Relaxed surfaces of La2ZnO4 (Pnma)

Miller indices refer to the conventional cell with roughly a = 11.4 Å, b = 3.9 Å, c = 11.1 Å. A slab's termination, or an adsorbate's site, needn't be the most stable one. Unless it was free, the lattice is the bulk crystal's, which may come from another functional.

A (210) slab (32 La, 64 O and 16 Zn atoms), relaxed in r2SCAN:
112
Lattice="11.0442 0 0 0 13.7309 0 0 0 27.1536" pbc="T T F"
O 2.578 0.489 7.954
O 2.944 7.354 7.954
O 5.973 0.731 8.261
O 1.128 4.382 8.303
O 10.593 7.597 8.261
O 4.394 11.248 8.303
Zn 4.223 1.271 8.374
O 7.688 4.468 8.422
Zn 1.299 8.136 8.374
O 8.878 11.334 8.422
La 3.264 5.184 8.663
La 2.258 12.049 8.663
La 10.017 5.308 8.805
La 6.55 12.174 8.805
La 1.094 2.108 8.943
La 4.428 8.974 8.943
La 7.62 2.233 9.103
La 8.946 9.098 9.103
Zn 6.819 5.889 9.259
Zn 9.747 12.754 9.259
O 3.624 2.846 9.35
O 1.898 9.712 9.35
O 9.891 2.878 9.496
O 6.675 9.744 9.496
O 5.139 6.538 9.65
O 0.383 13.403 9.65
O 8.219 0.005 9.891
O 8.347 6.871 9.891
O 2.862 5.206 10.98
O 2.661 12.071 10.98
O 10.616 5.421 11.159
O 5.951 12.287 11.159
O 1.216 2.222 11.29
O 4.306 9.088 11.29
O 7.414 2.388 11.433
O 9.153 9.254 11.433
Zn 1.263 6.051 11.541
Zn 4.259 12.916 11.541
La 3.453 2.957 11.763
La 2.069 9.823 11.763
La 10.021 3.097 11.909
La 6.545 9.963 11.909
La 4.507 6.768 12.038
La 1.015 13.633 12.038
La 7.662 0.054 12.191
La 8.905 6.919 12.191
Zn 6.83 3.885 12.431
Zn 9.736 10.751 12.431
O 3.645 0.656 12.531
O 1.877 7.522 12.531
O 9.865 0.815 12.691
O 6.702 7.681 12.691
O 5.124 4.456 12.798
O 0.398 11.322 12.798
O 8.425 4.683 13.011
O 8.141 11.548 13.011
O 2.903 3.061 14.142
O 2.619 9.926 14.142
O 10.646 3.287 14.356
O 5.92 10.153 14.356
O 1.18 0.063 14.463
O 4.342 6.928 14.463
O 7.399 0.222 14.623
O 9.167 7.088 14.623
Zn 1.308 3.859 14.723
Zn 4.214 10.724 14.723
La 3.382 0.825 14.963
La 2.14 7.69 14.963
La 10.029 0.976 15.116
La 6.537 7.841 15.116
La 4.499 4.646 15.244
La 1.023 11.512 15.244
La 8.975 4.786 15.391
La 7.591 11.652 15.391
Zn 6.785 1.693 15.613
Zn 9.781 8.558 15.613
O 1.892 5.355 15.721
O 3.63 12.221 15.721
O 6.738 5.521 15.864
O 9.828 12.387 15.864
O 5.093 2.322 15.995
O 0.429 9.188 15.995
O 8.384 2.538 16.174
O 8.183 9.403 16.174
O 2.825 0.873 17.263
O 2.697 7.738 17.263
O 10.661 1.206 17.503
O 5.905 8.071 17.503
O 4.369 4.865 17.658
O 1.153 11.731 17.658
O 9.146 4.898 17.803
O 7.42 11.763 17.803
Zn 1.297 1.855 17.895
Zn 4.225 8.72 17.895
La 2.098 5.511 18.051
La 3.424 12.376 18.051
La 6.616 5.635 18.21
La 9.951 12.501 18.21
La 4.495 2.435 18.348
La 1.028 9.301 18.348
La 8.786 2.56 18.491
La 7.78 9.425 18.491
O 2.166 3.275 18.731
O 3.356 10.141 18.731
Zn 9.745 6.473 18.78
Zn 6.821 13.338 18.78
O 5.071 0.147 18.892
O 6.65 3.361 18.851
O 0.451 7.012 18.892
O 9.916 10.227 18.851
O 8.466 0.389 19.2
O 8.1 7.255 19.2

A (101) slab (16 La, 32 O and 8 Zn atoms), relaxed in r2SCAN:
56
Lattice="3.8349 0 0 0 15.8646 0 0 0 31.1773" pbc="T T F"
O 0.959 3.066 7.679
La 2.876 1.783 8.432
Zn 0.959 4.495 8.714
O 2.876 9.615 9.045
O 0.959 0.692 9.367
O 0.959 13.097 9.525
O 0.959 5.853 9.822
La 0.959 8.541 9.863
La 2.876 11.716 10.077
Zn 0.959 14.797 10.15
O 2.876 2.928 10.378
O 0.959 10.511 11.132
O 2.876 7.671 11.269
La 2.876 5.321 11.468
La 0.959 1.93 11.746
O 0.959 15.337 11.986
O 0.959 4.265 12.509
O 2.876 12.514 12.477
Zn 2.876 8.136 13.084
O 2.876 1.378 13.171
La 0.959 11.305 13.329
La 2.876 14.694 13.358
O 2.876 6.38 13.872
O 2.876 9.748 13.968
O 0.959 13.886 14.631
La 0.959 5.177 14.775
Zn 2.876 1.955 14.937
O 2.876 3.793 15.339
O 0.959 11.097 15.838
Zn 0.959 12.934 16.241
La 2.876 9.713 16.402
O 2.876 1.004 16.547
O 0.959 5.142 17.21
O 0.959 8.51 17.306
La 0.959 0.196 17.819
La 2.876 3.585 17.848
O 0.959 13.512 18.006
Zn 0.959 6.753 18.094
O 0.959 2.375 18.7
O 2.876 10.624 18.668
O 2.876 15.417 19.192
La 2.876 12.959 19.431
La 0.959 9.569 19.71
O 0.959 7.218 19.908
O 2.876 4.378 20.046
O 0.959 11.962 20.799
Zn 2.876 0.092 21.027
La 0.959 3.174 21.1
La 2.876 6.348 21.315
O 2.876 9.037 21.355
O 2.876 1.792 21.653
O 2.876 14.197 21.81
O 0.959 5.274 22.133
Zn 2.876 10.395 22.464
La 0.959 13.107 22.745
O 2.876 11.823 23.498

A (110) slab (24 La, 48 O and 12 Zn atoms), relaxed in r2SCAN:
84
Lattice="11.0442 0 0 0 12.0174 0 0 0 26.4142" pbc="T T F"
O 7.693 5.319 7.979
O 1.146 5.35 7.964
La 3.333 6.017 8.304
La 9.926 6.176 8.321
Zn 6.872 6.988 8.443
O 2.517 1.515 8.618
Zn 4.186 2.281 8.828
O 5.116 7.429 8.762
O 8.463 7.931 8.813
O 5.948 1.825 8.868
La 1.068 3.295 9.278
La 7.526 3.492 9.386
O 3.632 4.089 9.44
O 9.86 4.217 9.556
O 4.379 10.854 9.803
O 8.898 11.005 9.919
La 2.251 11.643 9.956
La 6.564 11.813 10.038
Zn 9.752 0.556 10.389
O 2.835 6.797 10.366
O 10.643 7.058 10.454
O 0.403 1.248 10.57
O 8.192 1.628 10.715
Zn 1.26 7.808 10.695
La 4.537 8.704 10.806
La 8.898 8.898 10.867
O 1.895 9.514 11.125
O 6.674 9.657 11.284
O 1.218 4.065 11.476
O 7.355 4.276 11.591
La 3.463 4.872 11.825
La 10.009 5.077 11.887
Zn 6.819 6.027 12.092
O 2.665 0.245 12.162
O 5.962 0.521 12.293
O 5.099 6.624 12.303
O 8.433 6.909 12.408
Zn 4.264 1.205 12.536
La 1.037 2.059 12.861
La 7.661 2.245 12.942
O 3.616 2.866 13.114
O 9.856 3.085 13.22
O 4.334 9.434 13.195
O 9.138 9.653 13.3
La 2.139 10.275 13.472
La 6.559 10.46 13.554
Zn 9.786 11.314 13.878
O 2.911 5.61 14.006
O 10.622 5.895 14.111
O 0.44 11.998 14.121
O 8.187 0.257 14.252
Zn 1.297 6.493 14.322
La 4.487 7.443 14.527
La 8.986 7.647 14.589
O 1.833 8.243 14.823
O 6.74 8.454 14.938
O 1.152 2.863 15.13
O 7.417 3.005 15.29
La 3.375 3.622 15.547
La 10.059 3.815 15.608
Zn 6.782 4.711 15.719
O 2.67 10.891 15.699
O 5.925 11.272 15.844
O 5.121 5.461 15.96
O 8.357 5.722 16.048
Zn 4.23 11.963 16.025
La 1.042 0.706 16.376
La 7.774 0.876 16.458
O 3.376 1.514 16.496
O 9.901 1.665 16.611
O 4.338 8.302 16.858
O 9.154 8.43 16.974
La 2.004 9.027 17.028
La 6.59 9.224 17.136
O 0.426 10.694 17.546
O 2.941 4.588 17.601
Zn 9.708 10.238 17.586
O 10.638 5.091 17.652
O 8.039 11.004 17.796
Zn 1.349 5.531 17.971
La 4.404 6.343 18.093
La 8.855 6.502 18.11
O 2.171 7.2 18.435
O 6.668 7.169 18.45

A (001) slab (8 La, 16 O and 4 Zn atoms), relaxed in r2SCAN:
28
Lattice="3.8349 0 0 0 11.3891 0 0 0 26.4689" pbc="T T F"
O 0.959 2.649 7.736
La 2.876 1.401 8.119
O 0.959 11.198 8.42
O 2.876 5.702 9.346
La 0.959 4.379 9.383
Zn 0.959 9.788 9.436
O 2.876 2.702 10.043
O 0.959 8.563 10.699
La 2.876 6.948 11.303
O 0.959 5.542 11.614
Zn 2.876 1.897 11.713
O 2.876 0.116 12.284
La 0.959 10.141 12.783
O 2.876 8.668 13.179
O 2.876 2.973 13.29
La 0.959 4.446 13.686
O 2.876 5.811 14.185
Zn 2.876 7.591 14.756
O 0.959 11.236 14.855
La 2.876 1.253 15.166
O 0.959 2.868 15.77
O 2.876 8.397 16.426
Zn 0.959 4.093 17.032
O 2.876 0.008 17.123
La 0.959 10.073 17.086
O 0.959 5.504 18.049
La 2.876 7.095 18.35
O 0.959 8.344 18.733
